Relaxed surfaces of Ge4Se9 (Pca21)

Miller indices refer to the conventional cell with roughly a = 17.8 Å, b = 7.0 Å, c = 12.1 Å. A slab's termination, or an adsorbate's site, needn't be the most stable one. Unless it was free, the lattice is the bulk crystal's, which may come from another functional.

A (010) slab (32 Ge and 72 Se atoms), relaxed in r2SCAN with the first 48 atoms held:
104
Lattice="11.6526 0 0 0 17.6177 0 0 0 27.1523" pbc="T T F"
Ge 5.796 2.542 11.329
Ge 11.622 6.267 11.329
Se 9.629 8.989 11.33
Se 5.545 11.323 11.252
Se 11.371 15.103 11.252
Se 3.803 17.437 11.33
Ge 10.919 12.816 11.506
Ge 5.092 13.61 11.506
Se 1.18 11.451 11.586
Se 7.006 14.976 11.586
Se 7.432 0.927 11.901
Se 1.606 7.882 11.901
Se 0.986 4.255 11.999
Se 6.812 4.554 11.999
Ge 10.72 2.944 12.184
Ge 4.894 5.865 12.184
Se 11.449 0.726 12.387
Se 3.785 1.931 12.421
Se 9.611 6.878 12.421
Se 5.622 8.083 12.387
Ge 0.027 9.554 12.404
Ge 5.854 16.872 12.404
Se 9.346 12.604 13.259
Se 3.52 13.822 13.259
Se 9.346 3.795 13.893
Se 3.52 5.013 13.893
Ge 0.027 0.745 14.748
Ge 5.854 8.063 14.748
Se 3.785 10.74 14.732
Se 9.611 15.687 14.732
Se 11.449 9.535 14.765
Se 5.622 16.892 14.765
Ge 10.72 11.753 14.968
Ge 4.894 14.674 14.968
Se 0.986 13.064 15.153
Se 6.812 13.363 15.153
Se 7.432 9.736 15.252
Se 1.606 16.691 15.252
Se 1.18 2.642 15.567
Ge 10.919 4.007 15.646
Ge 5.092 4.802 15.646
Se 7.006 6.167 15.567
Se 9.629 0.18 15.822
Se 3.803 8.628 15.822
Ge 5.796 11.35 15.824
Ge 11.622 15.076 15.824
Se 5.545 2.515 15.9
Se 11.371 6.294 15.9
Se 10.826 2.829 6.661
Se 4.999 5.98 6.661
Se 11.487 9.495 7.297
Se 5.66 16.932 7.297
Se 7.063 9.771 7.726
Se 0.774 13.238 7.695
Se 6.601 13.189 7.695
Se 1.237 16.656 7.726
Se 3.467 10.714 8.014
Se 9.293 15.713 8.014
Ge 11.54 0.958 8.062
Ge 5.713 7.851 8.062
Ge 11.17 11.389 8.278
Ge 5.343 15.037 8.278
Ge 11.305 3.814 8.773
Ge 5.479 4.995 8.773
Ge 5.59 11.328 8.799
Ge 11.416 15.099 8.799
Se 5.697 2.653 8.91
Se 11.524 6.156 8.91
Se 9.508 0.176 9.112
Se 3.681 8.633 9.112
Se 1.364 2.27 9.356
Se 7.191 6.539 9.356
Se 9.477 11.91 9.811
Se 3.651 14.516 9.811
Se 9.449 3.166 10.193
Se 3.623 5.642 10.193
Se 9.449 11.975 16.96
Se 3.623 14.451 16.96
Se 9.477 3.102 17.341
Se 3.651 5.707 17.341
Se 1.364 11.079 17.796
Se 7.191 15.348 17.796
Se 9.508 8.985 18.041
Se 3.681 17.442 18.041
Se 5.697 11.462 18.242
Se 11.524 14.964 18.242
Ge 5.59 2.519 18.353
Ge 11.416 6.29 18.353
Ge 11.305 12.622 18.38
Ge 5.479 13.804 18.38
Ge 11.17 2.58 18.875
Ge 5.343 6.229 18.875
Se 3.467 1.905 19.138
Se 9.293 6.904 19.138
Ge 11.54 9.767 19.09
Ge 5.713 16.66 19.09
Se 7.063 0.962 19.426
Se 1.237 7.847 19.426
Se 0.774 4.429 19.457
Se 6.601 4.38 19.457
Se 11.487 0.686 19.855
Se 5.66 8.123 19.855
Se 10.826 11.638 20.492
Se 4.999 14.789 20.492

A (010) slab (32 Ge and 72 Se atoms), relaxed in r2SCAN with the first 52 atoms held:
104
Lattice="11.6526 0 0 0 17.6177 0 0 0 27.1523" pbc="T T F"
Se 10.826 2.829 5.411
Se 4.999 5.98 5.411
Se 11.487 9.495 6.047
Se 5.66 16.932 6.047
Se 0.774 13.238 6.445
Se 6.601 13.189 6.445
Se 7.063 9.771 6.476
Se 1.237 16.656 6.476
Ge 11.54 0.958 6.812
Ge 5.713 7.851 6.812
Se 3.467 10.714 6.764
Se 9.293 15.713 6.764
Ge 11.17 11.389 7.028
Ge 5.343 15.037 7.028
Ge 11.305 3.814 7.523
Ge 5.479 4.995 7.523
Ge 5.59 11.328 7.549
Ge 11.416 15.099 7.549
Se 5.697 2.653 7.66
Se 11.524 6.156 7.66
Se 9.508 0.176 7.862
Se 3.681 8.633 7.862
Se 1.364 2.27 8.106
Se 7.191 6.539 8.106
Se 9.477 11.91 8.561
Se 3.651 14.516 8.561
Se 9.449 3.166 8.943
Se 3.623 5.642 8.943
Se 5.545 11.323 10.002
Se 11.371 15.103 10.002
Ge 5.796 2.542 10.079
Ge 11.622 6.267 10.079
Se 9.629 8.989 10.08
Se 3.803 17.437 10.08
Se 1.18 11.451 10.336
Ge 10.919 12.816 10.256
Ge 5.092 13.61 10.256
Se 7.006 14.976 10.336
Se 7.432 0.927 10.651
Se 0.986 4.255 10.749
Se 6.812 4.554 10.749
Se 1.606 7.882 10.651
Ge 10.72 2.944 10.934
Ge 4.894 5.865 10.934
Se 11.449 0.726 11.137
Se 5.622 8.083 11.137
Se 3.785 1.931 11.171
Se 9.611 6.878 11.171
Ge 0.027 9.554 11.154
Ge 5.854 16.872 11.154
Se 9.346 12.604 12.009
Se 3.52 13.822 12.009
Se 9.416 3.846 12.745
Se 3.59 4.963 12.745
Ge 11.642 0.718 13.528
Ge 5.815 8.091 13.528
Se 11.426 9.53 13.503
Se 5.6 16.897 13.503
Se 3.784 10.76 13.626
Se 9.611 15.666 13.626
Ge 10.706 11.755 13.758
Se 0.964 13.117 13.778
Se 6.791 13.31 13.778
Ge 4.879 14.671 13.758
Se 7.403 9.749 14.075
Se 1.577 16.678 14.075
Se 1.144 2.594 14.438
Se 6.97 6.215 14.438
Se 9.609 0.178 14.648
Ge 10.923 4.005 14.595
Ge 5.097 4.804 14.595
Se 3.783 8.631 14.648
Ge 5.811 11.384 14.697
Ge 11.637 15.042 14.697
Se 5.926 2.646 15.107
Se 0.1 6.163 15.107
Se 9.456 11.998 15.751
Se 3.629 14.429 15.751
Se 9.46 3.128 16.278
Se 3.634 5.681 16.278
Se 1.355 10.981 16.545
Se 7.182 15.446 16.545
Se 9.54 8.915 16.861
Se 3.714 17.512 16.861
Se 5.809 11.549 17.096
Se 11.635 14.878 17.096
Ge 11.337 12.548 17.167
Ge 5.51 13.879 17.167
Ge 5.598 2.597 17.492
Ge 11.424 6.212 17.492
Ge 11.154 2.537 17.797
Ge 5.328 6.272 17.797
Ge 11.553 9.713 17.926
Ge 5.726 16.714 17.926
Se 3.424 1.908 18.046
Se 9.25 6.901 18.046
Se 7.032 0.978 18.511
Se 1.206 7.831 18.511
Se 11.507 0.58 18.63
Se 5.681 8.229 18.63
Se 0.634 4.352 18.693
Se 6.461 4.457 18.693
Se 10.869 11.603 19.293
Se 5.043 14.824 19.293

A (010) slab with H added as an adsorbate (32 Ge, 1 H and 72 Se atoms, net moment 1 μB), relaxed in r2SCAN with the first 52 atoms held:
105
Lattice="11.6526 0 0 0 17.6177 0 0 0 27.1523" pbc="T T F"
Se 10.826 2.829 5.411
Se 4.999 5.98 5.411
Se 11.487 9.495 6.047
Se 5.66 16.932 6.047
Se 0.774 13.238 6.445
Se 6.601 13.189 6.445
Se 7.063 9.771 6.476
Se 1.237 16.656 6.476
Ge 11.54 0.958 6.812
Ge 5.713 7.851 6.812
Se 3.467 10.714 6.764
Se 9.293 15.713 6.764
Ge 11.17 11.389 7.028
Ge 5.343 15.037 7.028
Ge 11.305 3.814 7.523
Ge 5.479 4.995 7.523
Ge 5.59 11.328 7.549
Ge 11.416 15.099 7.549
Se 5.697 2.653 7.66
Se 11.524 6.156 7.66
Se 9.508 0.176 7.862
Se 3.681 8.633 7.862
Se 1.364 2.27 8.106
Se 7.191 6.539 8.106
Se 9.477 11.91 8.561
Se 3.651 14.516 8.561
Se 9.449 3.166 8.943
Se 3.623 5.642 8.943
Se 5.545 11.323 10.002
Se 11.371 15.103 10.002
Ge 5.796 2.542 10.079
Ge 11.622 6.267 10.079
Se 9.629 8.989 10.08
Se 3.803 17.437 10.08
Se 1.18 11.451 10.336
Ge 10.919 12.816 10.256
Ge 5.092 13.61 10.256
Se 7.006 14.976 10.336
Se 7.432 0.927 10.651
Se 0.986 4.255 10.749
Se 6.812 4.554 10.749
Se 1.606 7.882 10.651
Ge 10.72 2.944 10.934
Ge 4.894 5.865 10.934
Se 11.449 0.726 11.137
Se 5.622 8.083 11.137
Se 3.785 1.931 11.171
Se 9.611 6.878 11.171
Ge 0.027 9.554 11.154
Ge 5.854 16.872 11.154
Se 9.346 12.604 12.009
Se 3.52 13.822 12.009
Se 3.562 4.977 12.731
Se 9.449 3.86 12.757
Ge 0.01 0.73 13.523
Ge 5.807 8.08 13.529
Se 11.427 9.53 13.506
Se 5.612 16.887 13.504
Se 3.781 10.759 13.625
Se 9.609 15.686 13.628
Ge 10.707 11.755 13.757
Se 0.963 13.121 13.775
Se 6.793 13.304 13.788
Ge 4.883 14.665 13.755
Se 1.586 16.666 14.035
Se 7.401 9.731 14.084
Se 1.183 2.605 14.385
Se 6.939 6.194 14.459
Ge 10.949 3.981 14.633
Ge 5.044 4.807 14.591
Se 3.771 8.629 14.642
Se 9.626 0.2 14.651
Ge 5.812 11.372 14.695
Ge 11.639 15.052 14.684
Se 5.797 2.614 15.085
Se 0.125 6.135 15.175
Se 9.457 12.009 15.748
Se 3.637 14.438 15.757
Se 9.445 3.156 16.261
Se 3.591 5.672 16.289
Se 7.197 15.436 16.548
Se 1.354 10.997 16.556
Se 9.535 8.922 16.873
Se 3.705 17.46 16.866
Se 5.807 11.538 17.098
Se 11.644 14.891 17.088
Ge 11.331 12.557 17.173
Ge 5.518 13.865 17.161
Ge 5.535 2.608 17.47
Ge 11.419 6.194 17.563
Se 0.577 0.73 17.835
Ge 5.324 6.282 17.755
Ge 11.548 9.72 17.931
Ge 5.735 16.694 17.923
Se 3.376 1.815 18.135
Ge 10.871 2.592 18.079
Se 9.249 6.927 18.084
Se 6.964 0.992 18.54
Se 1.21 7.852 18.522
Se 6.459 4.455 18.638
Se 5.689 8.224 18.618
Se 0.571 4.38 18.829
H 9.831 2.291 19.163
Se 10.857 11.618 19.295
Se 5.05 14.817 19.29

A (010) slab with H added as an adsorbate (32 Ge, 1 H and 72 Se atoms, net moment 1 μB), relaxed in r2SCAN with the first 52 atoms held:
105
Lattice="11.6526 0 0 0 17.6177 0 0 0 27.1523" pbc="T T F"
Se 10.826 2.829 5.411
Se 4.999 5.98 5.411
Se 11.487 9.495 6.047
Se 5.66 16.932 6.047
Se 0.774 13.238 6.445
Se 6.601 13.189 6.445
Se 7.063 9.771 6.476
Se 1.237 16.656 6.476
Ge 11.54 0.958 6.812
Ge 5.713 7.851 6.812
Se 3.467 10.714 6.764
Se 9.293 15.713 6.764
Ge 11.17 11.389 7.028
Ge 5.343 15.037 7.028
Ge 11.305 3.814 7.523
Ge 5.479 4.995 7.523
Ge 5.59 11.328 7.549
Ge 11.416 15.099 7.549
Se 5.697 2.653 7.66
Se 11.524 6.156 7.66
Se 9.508 0.176 7.862
Se 3.681 8.633 7.862
Se 1.364 2.27 8.106
Se 7.191 6.539 8.106
Se 9.477 11.91 8.561
Se 3.651 14.516 8.561
Se 9.449 3.166 8.943
Se 3.623 5.642 8.943
Se 5.545 11.323 10.002
Se 11.371 15.103 10.002
Ge 5.796 2.542 10.079
Ge 11.622 6.267 10.079
Se 9.629 8.989 10.08
Se 3.803 17.437 10.08
Se 1.18 11.451 10.336
Ge 10.919 12.816 10.256
Ge 5.092 13.61 10.256
Se 7.006 14.976 10.336
Se 7.432 0.927 10.651
Se 0.986 4.255 10.749
Se 6.812 4.554 10.749
Se 1.606 7.882 10.651
Ge 10.72 2.944 10.934
Ge 4.894 5.865 10.934
Se 11.449 0.726 11.137
Se 5.622 8.083 11.137
Se 3.785 1.931 11.171
Se 9.611 6.878 11.171
Ge 0.027 9.554 11.154
Ge 5.854 16.872 11.154
Se 9.346 12.604 12.009
Se 3.52 13.822 12.009
Se 9.421 3.854 12.74
Se 3.593 4.965 12.749
Ge 0.016 0.721 13.52
Ge 5.82 8.09 13.528
Se 11.425 9.526 13.505
Se 5.61 16.894 13.503
Se 3.789 10.759 13.63
Se 9.617 15.677 13.686
Ge 10.703 11.752 13.759
Se 0.968 13.106 13.771
Se 6.795 13.312 13.789
Ge 4.882 14.67 13.756
Se 7.407 9.747 14.087
Se 1.597 16.672 14.064
Se 1.176 2.619 14.356
Se 6.975 6.213 14.437
Ge 10.912 3.984 14.609
Ge 5.099 4.808 14.6
Se 3.787 8.629 14.65
Se 9.662 0.197 14.713
Ge 5.814 11.382 14.702
Ge 0.009 15.036 14.697
Se 5.939 2.651 15.124
Se 0.16 6.104 15.19
Se 3.625 14.431 15.745
Se 9.459 12.016 15.754
Se 9.564 3.088 16.334
Se 3.638 5.678 16.289
Se 1.357 10.967 16.555
Se 7.158 15.46 16.566
Se 9.558 8.872 16.872
Se 3.684 17.522 16.852
Se 5.806 11.55 17.104
Se 0.062 14.859 17.099
Ge 11.341 12.532 17.175
Ge 5.494 13.876 17.171
Ge 5.596 2.612 17.498
Ge 11.552 2.475 17.577
Ge 11.459 6.15 17.581
Ge 5.336 6.277 17.8
Ge 11.559 9.689 17.937
Ge 5.681 16.714 17.939
Se 3.408 1.925 18.034
Se 9.275 6.876 18.077
H 10.432 17.597 18.198
Se 6.982 0.972 18.55
Se 1.217 7.827 18.554
Se 5.706 8.235 18.626
Se 6.458 4.459 18.709
Se 0.595 4.356 18.895
Se 10.893 0.904 19.244
Se 10.868 11.592 19.296
Se 4.996 14.82 19.293

A (010) slab with H added as an adsorbate (32 Ge, 1 H and 72 Se atoms, net moment 1 μB), relaxed in r2SCAN with the first 52 atoms held:
105
Lattice="11.6526 0 0 0 17.6177 0 0 0 27.1523" pbc="T T F"
Se 10.826 2.829 5.411
Se 4.999 5.98 5.411
Se 11.487 9.495 6.047
Se 5.66 16.932 6.047
Se 0.774 13.238 6.445
Se 6.601 13.189 6.445
Se 7.063 9.771 6.476
Se 1.237 16.656 6.476
Ge 11.54 0.958 6.812
Ge 5.713 7.851 6.812
Se 3.467 10.714 6.764
Se 9.293 15.713 6.764
Ge 11.17 11.389 7.028
Ge 5.343 15.037 7.028
Ge 11.305 3.814 7.523
Ge 5.479 4.995 7.523
Ge 5.59 11.328 7.549
Ge 11.416 15.099 7.549
Se 5.697 2.653 7.66
Se 11.524 6.156 7.66
Se 9.508 0.176 7.862
Se 3.681 8.633 7.862
Se 1.364 2.27 8.106
Se 7.191 6.539 8.106
Se 9.477 11.91 8.561
Se 3.651 14.516 8.561
Se 9.449 3.166 8.943
Se 3.623 5.642 8.943
Se 5.545 11.323 10.002
Se 11.371 15.103 10.002
Ge 5.796 2.542 10.079
Ge 11.622 6.267 10.079
Se 9.629 8.989 10.08
Se 3.803 17.437 10.08
Se 1.18 11.451 10.336
Ge 10.919 12.816 10.256
Ge 5.092 13.61 10.256
Se 7.006 14.976 10.336
Se 7.432 0.927 10.651
Se 0.986 4.255 10.749
Se 6.812 4.554 10.749
Se 1.606 7.882 10.651
Ge 10.72 2.944 10.934
Ge 4.894 5.865 10.934
Se 11.449 0.726 11.137
Se 5.622 8.083 11.137
Se 3.785 1.931 11.171
Se 9.611 6.878 11.171
Ge 0.027 9.554 11.154
Ge 5.854 16.872 11.154
Se 9.346 12.604 12.009
Se 3.52 13.822 12.009
Se 9.386 3.834 12.729
Se 3.61 4.952 12.742
Ge 11.628 0.729 13.532
Ge 5.817 8.076 13.527
Se 11.443 9.54 13.504
Se 5.597 16.899 13.505
Se 3.78 10.766 13.644
Se 9.614 15.658 13.622
Ge 10.708 11.76 13.757
Se 0.969 13.119 13.795
Se 6.793 13.318 13.779
Ge 4.877 14.674 13.758
Se 7.401 9.746 14.065
Se 1.57 16.698 14.103
Se 1.104 2.616 14.466
Se 6.96 6.217 14.456
Se 9.589 0.172 14.637
Ge 10.856 3.998 14.6
Ge 5.084 4.822 14.64
Se 3.776 8.621 14.64
Ge 5.819 11.386 14.687
Ge 11.637 15.049 14.703
Se 11.546 6.206 15.092
Se 5.899 2.657 15.158
Se 9.452 11.991 15.75
Se 3.633 14.421 15.756
Se 3.445 5.629 16.15
Se 9.402 3.09 16.282
Se 1.332 10.95 16.558
Se 7.184 15.461 16.553
Se 9.487 8.913 16.88
Se 3.709 17.521 16.894
Se 5.867 11.564 17.09
Se 11.634 14.87 17.105
Ge 11.326 12.544 17.168
Ge 5.517 13.892 17.173
Ge 5.579 2.621 17.545
Ge 11.351 6.195 17.485
Ge 11.131 2.501 17.757
Ge 11.506 9.708 17.939
Ge 5.734 16.731 17.94
H 4.26 8.757 18.042
Se 3.413 1.896 18.108
Se 9.193 6.905 18.078
Ge 4.512 5.981 18.279
Se 7.025 0.997 18.545
Se 1.126 7.805 18.548
Se 5.493 8.129 18.533
Se 11.524 0.558 18.608
Se 6.371 4.554 18.647
Se 0.591 4.335 18.655
Se 10.844 11.606 19.297
Se 5.059 14.827 19.302

A (010) slab (32 Ge and 72 Se atoms), relaxed in RPBE with the first 52 atoms held:
104
Lattice="11.6526 0 0 0 17.6177 0 0 0 27.3197" pbc="T T F"
Se 9.361 3.01 10.244
Se 3.535 5.798 10.244
Ge 5.787 2.539 11.384
Ge 11.613 6.27 11.384
Se 5.426 11.263 11.378
Se 11.252 15.163 11.378
Se 9.604 8.995 11.452
Se 3.777 17.432 11.452
Se 1.224 11.474 11.732
Ge 10.922 12.829 11.654
Ge 5.096 13.597 11.654
Se 7.05 14.953 11.732
Se 7.467 0.927 11.962
Se 1.029 4.217 11.957
Se 6.855 4.592 11.957
Se 1.641 7.881 11.962
Ge 10.734 2.903 12.193
Ge 4.907 5.906 12.193
Se 11.493 0.667 12.406
Se 5.666 8.142 12.406
Ge 0.037 9.55 12.524
Ge 5.863 16.877 12.524
Se 3.784 1.955 12.558
Se 9.61 6.853 12.558
Se 9.326 12.604 13.427
Se 3.5 13.823 13.427
Se 9.326 3.795 13.893
Se 3.5 5.014 13.893
Ge 0.037 0.741 14.796
Ge 5.863 8.068 14.796
Se 3.784 10.764 14.762
Se 9.61 15.662 14.762
Se 11.493 9.476 14.914
Se 5.666 16.951 14.914
Ge 10.734 11.712 15.127
Ge 4.907 14.714 15.127
Se 7.467 9.736 15.357
Se 1.029 13.026 15.363
Se 6.855 13.401 15.363
Se 1.641 16.69 15.357
Se 1.224 2.665 15.588
Se 7.05 6.144 15.588
Ge 10.922 4.021 15.666
Ge 5.096 4.788 15.666
Se 9.604 0.186 15.867
Se 5.426 2.455 15.942
Se 11.252 6.354 15.942
Se 3.777 8.623 15.867
Ge 5.787 11.347 15.935
Ge 11.613 15.079 15.935
Se 9.361 11.819 17.076
Se 3.535 14.607 17.076
Se 10.584 2.95 6.552
Se 4.758 5.859 6.552
Se 10.904 9.708 6.764
Se 5.078 16.718 6.764
Se 6.961 9.735 7.622
Se 1.135 16.691 7.622
Se 6.518 13.165 7.658
Se 0.691 13.262 7.658
Ge 11.395 1.021 7.915
Ge 5.569 7.788 7.915
Se 3.369 10.721 7.942
Se 9.196 15.706 7.942
Ge 10.927 11.449 8.095
Ge 5.101 14.978 8.095
Ge 11.14 3.872 8.714
Ge 5.313 4.937 8.714
Ge 5.506 11.287 8.829
Ge 11.332 15.14 8.829
Se 5.514 2.563 8.932
Se 11.341 6.246 8.932
Se 9.37 0.205 9.037
Se 3.544 8.604 9.037
Se 1.289 2.346 9.176
Se 7.116 6.463 9.176
Se 9.462 11.837 9.938
Se 3.635 14.589 9.938
Se 9.462 3.028 17.382
Se 3.635 5.78 17.382
Se 1.289 11.154 18.143
Se 7.116 15.272 18.143
Se 9.37 9.014 18.283
Se 3.544 17.413 18.283
Se 5.514 11.372 18.387
Se 11.341 15.055 18.387
Ge 5.506 2.478 18.491
Ge 11.332 6.331 18.491
Ge 11.14 12.681 18.606
Ge 5.313 13.746 18.606
Ge 10.927 2.64 19.224
Ge 5.101 6.169 19.224
Se 3.369 1.912 19.377
Se 9.196 6.897 19.377
Ge 11.395 9.83 19.405
Ge 5.569 16.597 19.405
Se 6.961 0.927 19.698
Se 6.518 4.356 19.661
Se 0.691 4.453 19.661
Se 1.135 7.882 19.698
Se 10.904 0.899 20.556
Se 5.078 7.909 20.556
Se 10.584 11.758 20.768
Se 4.758 14.668 20.768

A (010) slab (32 Ge and 72 Se atoms), relaxed in RPBE with the first 76 atoms held:
104
Lattice="11.6526 0 0 0 17.6177 0 0 0 27.3197" pbc="T T F"
Se 10.584 2.95 5.302
Se 4.758 5.859 5.302
Se 10.904 9.708 5.514
Se 5.078 16.718 5.514
Se 6.961 9.735 6.372
Se 6.518 13.165 6.408
Se 0.691 13.262 6.408
Se 1.135 16.691 6.372
Ge 11.395 1.021 6.665
Ge 5.569 7.788 6.665
Se 3.369 10.721 6.692
Se 9.196 15.706 6.692
Ge 10.927 11.449 6.845
Ge 5.101 14.978 6.845
Ge 11.14 3.872 7.464
Ge 5.313 4.937 7.464
Ge 5.506 11.287 7.579
Ge 11.332 15.14 7.579
Se 5.514 2.563 7.682
Se 11.341 6.246 7.682
Se 9.37 0.205 7.787
Se 3.544 8.604 7.787
Se 1.289 2.346 7.926
Se 7.116 6.463 7.926
Se 9.462 11.837 8.688
Se 3.635 14.589 8.688
Se 9.361 3.01 8.994
Se 3.535 5.798 8.994
Ge 5.787 2.539 10.134
Ge 11.613 6.27 10.134
Se 5.426 11.263 10.128
Se 11.252 15.163 10.128
Se 9.604 8.995 10.202
Se 3.777 17.432 10.202
Ge 10.922 12.829 10.404
Ge 5.096 13.597 10.404
Se 1.224 11.474 10.482
Se 7.05 14.953 10.482
Se 7.467 0.927 10.712
Se 1.029 4.217 10.707
Se 6.855 4.592 10.707
Se 1.641 7.881 10.712
Ge 10.734 2.903 10.943
Ge 4.907 5.906 10.943
Se 11.493 0.667 11.156
Se 5.666 8.142 11.156
Se 3.784 1.955 11.308
Se 9.61 6.853 11.308
Ge 0.037 9.55 11.274
Ge 5.863 16.877 11.274
Se 9.326 12.604 12.177
Se 3.5 13.823 12.177
Se 9.326 3.795 12.643
Se 3.5 5.014 12.643
Ge 0.037 0.741 13.546
Ge 5.863 8.068 13.546
Se 3.784 10.764 13.512
Se 9.61 15.662 13.512
Se 11.493 9.476 13.664
Se 5.666 16.951 13.664
Ge 10.734 11.712 13.877
Ge 4.907 14.714 13.877
Se 7.467 9.736 14.107
Se 1.029 13.026 14.113
Se 6.855 13.401 14.113
Se 1.641 16.69 14.107
Se 1.224 2.665 14.338
Se 7.05 6.144 14.338
Ge 10.922 4.021 14.416
Ge 5.096 4.788 14.416
Se 9.604 0.186 14.617
Se 3.777 8.623 14.617
Se 5.426 2.455 14.692
Se 11.252 6.354 14.692
Ge 5.787 11.347 14.685
Ge 11.613 15.079 14.685
Se 9.443 11.95 15.911
Se 3.616 14.477 15.911
Se 9.461 3.029 16.13
Se 3.634 5.78 16.13
Se 1.379 11.163 16.915
Se 7.205 15.263 16.915
Se 9.409 9.092 17.05
Se 5.614 11.33 17.147
Se 11.44 15.097 17.147
Se 3.583 17.334 17.05
Ge 5.5 2.461 17.239
Ge 11.327 6.347 17.239
Ge 11.266 12.725 17.398
Ge 5.44 13.701 17.398
Ge 10.922 2.648 17.979
Ge 5.095 6.161 17.979
Se 3.372 1.849 18.114
Se 9.198 6.96 18.114
Ge 11.457 9.861 18.167
Ge 5.631 16.565 18.167
Se 6.981 0.929 18.438
Se 6.5 4.34 18.422
Se 0.674 4.469 18.422
Se 1.154 7.88 18.438
Se 10.906 0.907 19.311
Se 5.08 7.902 19.311
Se 10.705 11.795 19.556
Se 4.879 14.632 19.556

A (010) slab with H added as an adsorbate (32 Ge, 1 H and 72 Se atoms, net moment 1 μB), relaxed in RPBE with the first 76 atoms held:
105
Lattice="11.6526 0 0 0 17.6177 0 0 0 27.3197" pbc="T T F"
Se 10.584 2.95 5.302
Se 4.758 5.859 5.302
Se 10.904 9.708 5.514
Se 5.078 16.718 5.514
Se 6.961 9.735 6.372
Se 6.518 13.165 6.408
Se 0.691 13.262 6.408
Se 1.135 16.691 6.372
Ge 11.395 1.021 6.665
Ge 5.569 7.788 6.665
Se 3.369 10.721 6.692
Se 9.196 15.706 6.692
Ge 10.927 11.449 6.845
Ge 5.101 14.978 6.845
Ge 11.14 3.872 7.464
Ge 5.313 4.937 7.464
Ge 5.506 11.287 7.579
Ge 11.332 15.14 7.579
Se 5.514 2.563 7.682
Se 11.341 6.246 7.682
Se 9.37 0.205 7.787
Se 3.544 8.604 7.787
Se 1.289 2.346 7.926
Se 7.116 6.463 7.926
Se 9.462 11.837 8.688
Se 3.635 14.589 8.688
Se 9.361 3.01 8.994
Se 3.535 5.798 8.994
Ge 5.787 2.539 10.134
Ge 11.613 6.27 10.134
Se 5.426 11.263 10.128
Se 11.252 15.163 10.128
Se 9.604 8.995 10.202
Se 3.777 17.432 10.202
Ge 10.922 12.829 10.404
Ge 5.096 13.597 10.404
Se 1.224 11.474 10.482
Se 7.05 14.953 10.482
Se 7.467 0.927 10.712
Se 1.029 4.217 10.707
Se 6.855 4.592 10.707
Se 1.641 7.881 10.712
Ge 10.734 2.903 10.943
Ge 4.907 5.906 10.943
Se 11.493 0.667 11.156
Se 5.666 8.142 11.156
Se 3.784 1.955 11.308
Se 9.61 6.853 11.308
Ge 0.037 9.55 11.274
Ge 5.863 16.877 11.274
Se 9.326 12.604 12.177
Se 3.5 13.823 12.177
Se 9.326 3.795 12.643
Se 3.5 5.014 12.643
Ge 0.037 0.741 13.546
Ge 5.863 8.068 13.546
Se 3.784 10.764 13.512
Se 9.61 15.662 13.512
Se 11.493 9.476 13.664
Se 5.666 16.951 13.664
Ge 10.734 11.712 13.877
Ge 4.907 14.714 13.877
Se 7.467 9.736 14.107
Se 1.029 13.026 14.113
Se 6.855 13.401 14.113
Se 1.641 16.69 14.107
Se 1.224 2.665 14.338
Se 7.05 6.144 14.338
Ge 10.922 4.021 14.416
Ge 5.096 4.788 14.416
Se 9.604 0.186 14.617
Se 3.777 8.623 14.617
Se 5.426 2.455 14.692
Se 11.252 6.354 14.692
Ge 5.787 11.347 14.685
Ge 11.613 15.079 14.685
Se 9.407 11.933 15.894
Se 3.649 14.509 15.976
Se 9.481 3.026 16.119
Se 3.68 5.746 16.18
Se 1.31 11.112 16.828
Se 9.39 9.028 17.068
Se 5.51 11.058 17.075
Se 11.411 15.07 17.148
Ge 5.766 16.529 17.139
Ge 5.695 2.406 17.161
Ge 11.366 6.308 17.23
Ge 11.223 12.698 17.372
Se 3.476 17.355 17.53
Se 7.315 0.707 17.647
Ge 4.966 13.289 17.709
Ge 10.94 2.638 17.971
Ge 5.137 6.009 18.05
Se 9.242 6.904 18.146
Ge 11.439 9.813 18.152
Se 6.701 4.277 18.325
Se 0.776 4.408 18.327
Se 1.177 7.861 18.429
Se 6.754 14.697 18.429
Se 3.804 1.86 18.527
H 2.679 12.158 18.983
Se 10.856 0.927 19.339
Se 5.053 7.653 19.495
Se 10.73 11.758 19.546
Se 3.548 13.187 19.621
